Relaxed structures: Fm-3m TiN(100) on R-3m Bi2Te3(0001)

9 cells of TiN(100) on 5 of Bi2Te3(0001), with [001] along [1-210]; the film is strained by +3.8% and −0.1% in the plane and −0.5% along its normal. The learned potential PET-MAD placed the film on the substrate, for up to three pairs of terminations. DFT then relaxed up to 6 Å on each side of the interface, with the rest of the substrate held and the rest of the film rigid, and the same atoms of each slab alone.

The interface (30 Bi, 54 N, 45 Te and 54 Ti atoms), relaxed in r2SCAN+rVV10:
183
Lattice="4.3932 0 0 -2.1966 19.023 0 0 0 56" pbc="T T F"
Te 0.007 0.005 6.932
Te 2.204 3.81 6.932
Te 0.007 7.614 6.932
Te 2.204 11.419 6.932
Te 0.007 15.223 6.932
Bi 2.203 1.273 8.639
Bi 0.007 5.078 8.639
Bi 2.203 8.882 8.639
Bi 0.007 12.687 8.639
Bi 2.203 16.492 8.639
Te 0.003 2.54 10.703
Te 2.2 6.345 10.703
Te 0.003 10.149 10.703
Te 2.2 13.954 10.703
Te 0.003 17.759 10.703
Bi 0 0 12.74
Bi 2.197 3.805 12.74
Bi 0 7.609 12.74
Bi 2.197 11.414 12.74
Bi 0 15.218 12.74
Te 2.197 1.268 14.459
Te 0 5.073 14.459
Te 2.197 8.877 14.459
Te 0 12.682 14.459
Te 2.197 16.487 14.459
Te 0 2.536 17.471
Te 2.197 6.341 17.471
Te 0 10.146 17.471
Te 2.197 13.95 17.471
Te 0 17.755 17.471
Bi 0 0 19.19
Bi 2.197 3.805 19.19
Bi 0 7.609 19.19
Bi 2.197 11.414 19.19
Bi 0 15.218 19.19
Te 2.197 1.268 21.229
Te 0 5.073 21.229
Te 2.197 8.877 21.229
Te 0 12.682 21.229
Te 2.197 16.487 21.229
Bi 0 2.536 23.267
Bi 2.197 6.341 23.267
Bi 0 10.146 23.267
Bi 2.197 13.95 23.267
Bi 0 17.755 23.267
Te 0 0 24.986
Te 2.197 3.805 24.986
Te 0 7.609 24.986
Te 2.197 11.414 24.986
Te 0 15.218 24.986
Te 2.197 1.268 27.998
Te 0 5.073 27.998
Te 2.197 8.877 27.998
Te 0 12.682 27.998
Te 2.197 16.487 27.998
Bi 0 2.536 29.717
Bi 2.197 6.341 29.717
Bi 0 10.146 29.717
Bi 2.197 13.95 29.717
Bi 0 17.755 29.717
Te 4.389 0.012 31.824
Te 2.193 3.787 31.775
Te -0.004 7.637 31.84
Te 2.192 11.385 31.824
Te -0.003 15.225 31.758
Bi 2.193 16.494 33.725
Bi 2.191 1.266 33.802
Bi -0.004 5.048 33.778
Bi 2.191 8.903 33.809
Bi -0.005 12.685 33.795
Te -0.007 2.572 35.533
Te 2.191 6.21 35.539
Te -0.006 10.247 35.545
Te 2.19 13.936 35.521
Te -0.005 17.718 35.474
N -0.006 0.902 38.542
N 2.19 3.033 38.523
N -0.006 5.162 38.523
N 2.189 11.48 38.526
N -0.006 13.608 38.521
N 2.19 15.742 38.538
Ti 2.19 0.914 38.649
Ti -0.007 3.031 38.584
Ti 2.19 5.171 38.593
N 2.19 7.293 38.573
N -0.006 9.356 38.581
Ti -0.006 11.477 38.609
Ti 2.19 13.613 38.579
Ti -0.006 15.732 38.641
N -0.007 17.838 38.597
Ti -0.006 7.269 38.66
Ti 2.19 9.376 38.662
Ti 2.191 17.833 38.661
N 2.189 0.931 40.618
N -0.005 3.041 40.604
Ti 2.192 3.054 40.635
Ti -0.007 5.133 40.64
N 2.19 5.148 40.602
N -0.005 7.263 40.625
N 2.189 9.381 40.627
N -0.004 11.498 40.605
Ti 2.193 11.514 40.644
Ti -0.007 13.599 40.634
N 2.19 13.604 40.603
N -0.006 15.715 40.614
N 2.191 17.834 40.628
Ti -0.007 0.945 40.656
Ti 2.192 7.249 40.666
Ti -0.008 9.392 40.669
Ti 2.19 15.7 40.654
Ti -0.005 17.832 40.675
Ti 2.192 0.924 42.714
Ti -0.007 3.037 42.709
N 2.189 3.038 42.745
N -0.006 5.152 42.747
Ti 2.191 5.154 42.709
Ti -0.008 7.264 42.717
Ti 2.192 9.38 42.718
Ti -0.007 11.491 42.71
N 2.189 11.493 42.748
N -0.007 13.606 42.745
Ti 2.19 13.607 42.709
Ti -0.006 15.721 42.712
Ti 2.189 17.833 42.718
N -0.005 0.924 42.753
N 2.189 7.266 42.758
N -0.005 9.378 42.76
N 2.191 15.72 42.752
N -0.008 17.834 42.763
Ti -0.009 0.924 44.838
N 2.191 0.923 44.812
N -0.005 3.037 44.812
Ti 2.188 3.038 44.838
Ti -0.009 5.151 44.838
N 2.191 5.15 44.812
N -0.006 7.264 44.812
Ti 2.188 7.265 44.838
Ti -0.009 9.379 44.838
N 2.191 9.378 44.812
N -0.006 11.491 44.812
Ti 2.188 11.492 44.838
Ti -0.009 13.606 44.838
N 2.191 13.605 44.812
N -0.006 15.719 44.812
Ti 2.188 15.72 44.838
Ti -0.009 17.833 44.838
N 2.191 17.832 44.812
N -0.005 0.921 46.928
Ti 2.19 0.922 46.908
Ti -0.006 3.035 46.908
N 2.191 3.035 46.928
N -0.005 5.149 46.928
Ti 2.19 5.149 46.908
Ti -0.006 7.263 46.908
N 2.191 7.262 46.928
N -0.005 9.376 46.928
Ti 2.19 9.376 46.908
Ti -0.006 11.49 46.908
N 2.191 11.49 46.928
N -0.005 13.604 46.928
Ti 2.19 13.604 46.908
Ti -0.006 15.717 46.908
N 2.191 15.717 46.928
N -0.005 17.831 46.928
Ti 2.19 17.831 46.908
Ti -0.004 0.921 48.892
Ti 2.192 3.035 48.892
Ti -0.004 5.148 48.892
Ti 2.192 7.262 48.892
Ti -0.004 9.376 48.892
Ti 2.192 11.489 48.892
Ti -0.004 13.603 48.892
Ti 2.192 15.717 48.892
Ti -0.004 17.83 48.892
N 2.193 0.923 49.057
N -0.003 3.037 49.057
N 2.193 5.15 49.057
N -0.003 7.264 49.057
N 2.193 9.378 49.057
N -0.003 11.491 49.057
N 2.193 13.605 49.057
N -0.003 15.719 49.057
N 2.193 17.832 49.057

The strained slab of Fm-3m TiN(100) alone (54 N and 54 Ti atoms), relaxed in r2SCAN+rVV10:
108
Lattice="4.3932 0 0 -2.1966 19.023 0 0 0 24" pbc="T T F"
N -0.004 0.927 6.726
N 2.192 3.041 6.726
N -0.005 5.154 6.726
N 2.192 7.268 6.726
N -0.005 9.382 6.726
N 2.192 11.495 6.726
N -0.005 13.609 6.726
N 2.192 15.723 6.726
N -0.004 17.836 6.726
Ti 2.192 0.927 6.885
Ti -0.004 3.04 6.885
Ti 2.192 5.154 6.885
Ti -0.005 7.268 6.885
Ti 2.192 9.382 6.885
Ti -0.004 11.495 6.885
Ti 2.192 13.609 6.885
Ti -0.004 15.722 6.885
Ti 2.191 17.836 6.885
N 2.192 0.927 8.846
N -0.004 3.041 8.846
N 2.192 5.154 8.846
N -0.005 7.268 8.846
N 2.192 9.382 8.846
N -0.005 11.495 8.846
N 2.192 13.609 8.846
N -0.004 15.723 8.846
N 2.192 17.836 8.846
Ti -0.004 0.927 8.887
Ti 2.192 3.041 8.887
Ti -0.004 5.155 8.887
Ti 2.192 7.268 8.887
Ti -0.004 9.382 8.887
Ti 2.192 11.495 8.887
Ti -0.004 13.609 8.887
Ti 2.192 15.723 8.887
Ti -0.004 17.837 8.887
Ti 2.193 0.927 10.935
Ti -0.004 3.041 10.935
Ti 2.192 5.154 10.935
Ti -0.004 7.268 10.935
Ti 2.193 9.382 10.935
Ti -0.004 11.495 10.935
Ti 2.192 13.609 10.935
Ti -0.005 15.723 10.935
Ti 2.192 17.836 10.935
N -0.003 0.927 10.98
N 2.192 3.041 10.98
N -0.005 5.154 10.979
N 2.192 7.268 10.979
N -0.004 9.382 10.979
N 2.192 11.495 10.979
N -0.005 13.609 10.98
N 2.192 15.723 10.98
N -0.004 17.837 10.979
N 2.194 0.927 13.038
N -0.002 3.041 13.038
N 2.194 5.154 13.038
N -0.002 7.268 13.038
N 2.194 9.382 13.038
N -0.002 11.495 13.038
N 2.194 13.609 13.038
N -0.002 15.723 13.038
N 2.194 17.836 13.038
Ti -0.006 0.928 13.064
Ti 2.191 3.042 13.064
Ti -0.006 5.155 13.064
Ti 2.191 7.269 13.064
Ti -0.006 9.383 13.064
Ti 2.191 11.496 13.064
Ti -0.006 13.61 13.064
Ti 2.191 15.724 13.064
Ti -0.006 17.837 13.064
Ti 2.194 0.926 15.134
Ti -0.003 3.039 15.134
Ti 2.194 5.153 15.134
Ti -0.003 7.267 15.134
Ti 2.194 9.38 15.134
Ti -0.003 11.494 15.134
Ti 2.194 13.608 15.134
Ti -0.003 15.721 15.134
Ti 2.194 17.835 15.134
N -0.002 0.925 15.154
N 2.195 3.039 15.154
N -0.002 5.153 15.154
N 2.194 7.266 15.154
N -0.002 9.38 15.154
N 2.195 11.494 15.154
N -0.002 13.607 15.154
N 2.194 15.721 15.154
N -0.002 17.835 15.154
Ti -0.001 0.925 17.117
Ti 2.196 3.039 17.117
Ti -0.001 5.152 17.117
Ti 2.196 7.266 17.117
Ti -0.001 9.38 17.117
Ti 2.196 11.493 17.117
Ti -0.001 13.607 17.117
Ti 2.196 15.721 17.117
Ti -0.001 17.834 17.117
N 2.197 0.927 17.283
N 0 3.041 17.283
N 2.197 5.154 17.283
N 0 7.268 17.283
N 2.197 9.382 17.283
N 0 11.495 17.283
N 2.197 13.609 17.283
N 0 15.723 17.283
N 2.197 17.836 17.283
